Relaxed crystal structures

Zr5Sb2 (Ibam), relaxed in r2SCAN:
{"group": "Ibam", "cell": {"a": 7.624, "b": 14.417, "c": 5.777}, "sites": [["Zr", "4a", 0, 0, 0.25], ["Zr", "8g", 0, 0.2263, 0.25], ["Zr", "8j", 0.1565, 0.4179, 0], ["Sb", "8j", 0.2178, 0.6216, 0]]}

Mg5Pt2 (Ibam), relaxed in r2SCAN:
{"group": "Ibam", "cell": {"a": 6.721, "b": 13.065, "c": 5.761}, "sites": [["Mg", "4a", 0, 0, 0.25], ["Mg", "8g", 0, 0.2336, 0.25], ["Mg", "8j", 0.1527, 0.4178, 0], ["Pt", "8j", 0.2376, 0.623, 0]]}

Rh3Al4 (Cmmm), relaxed in r2SCAN:
{"group": "Cmmm", "cell": {"a": 5.905, "b": 12.052, "c": 2.89}, "sites": [["Rh", "2a", 0, 0, 0], ["Rh", "4i", 0, 0.2527, 0], ["Al", "8q", 0.2483, 0.3761, 0.5]]}

Sc2Rh3Si2 (Ibam), relaxed in r2SCAN:
{"group": "Ibam", "cell": {"a": 6.004, "b": 12.451, "c": 5.759}, "sites": [["Rh", "4a", 0, 0, 0.25], ["Rh", "8g", 0, 0.2378, 0.25], ["Sc", "8j", 0.1988, 0.3971, 0], ["Si", "8j", 0.2616, 0.6328, 0]]}

Pd3Al4 (Cmmm), relaxed in r2SCAN:
{"group": "Cmmm", "cell": {"a": 6.014, "b": 11.85, "c": 3.003}, "sites": [["Pd", "2a", 0, 0, 0], ["Pd", "4i", 0, 0.2454, 0], ["Al", "8q", 0.2326, 0.3815, 0.5]]}

Sc4Rh3 (Cmmm), no spin, relaxed in r2SCAN:
{"group": "Cmmm", "cell": {"a": 6.335, "b": 13.214, "c": 3.118}, "sites": [["Sc", "8p", 0.2486, 0.1251, 0], ["Rh", "2c", 0.5, 0, 0.5], ["Rh", "4j", 0, 0.254, 0.5]]}

Rh2Al5 (Ibam), relaxed in r2SCAN:
{"group": "Ibam", "cell": {"a": 6.51, "b": 11.91, "c": 5.327}, "sites": [["Al", "4a", 0, 0, 0.25], ["Al", "8g", 0, 0.2337, 0.25], ["Al", "8j", 0.1509, 0.4173, 0], ["Rh", "8j", 0.2362, 0.6232, 0]]}

Mn5Si2 (Ibam), relaxed in r2SCAN:
{"group": "Ibam", "cell": {"a": 6.071, "b": 11.531, "c": 5.159}, "sites": [["Mn", "4a", 0, 0, 0.25], ["Mn", "8g", 0, 0.2287, 0.25], ["Mn", "8j", 0.1769, 0.4077, 0], ["Si", "8j", 0.2282, 0.6229, 0]]}
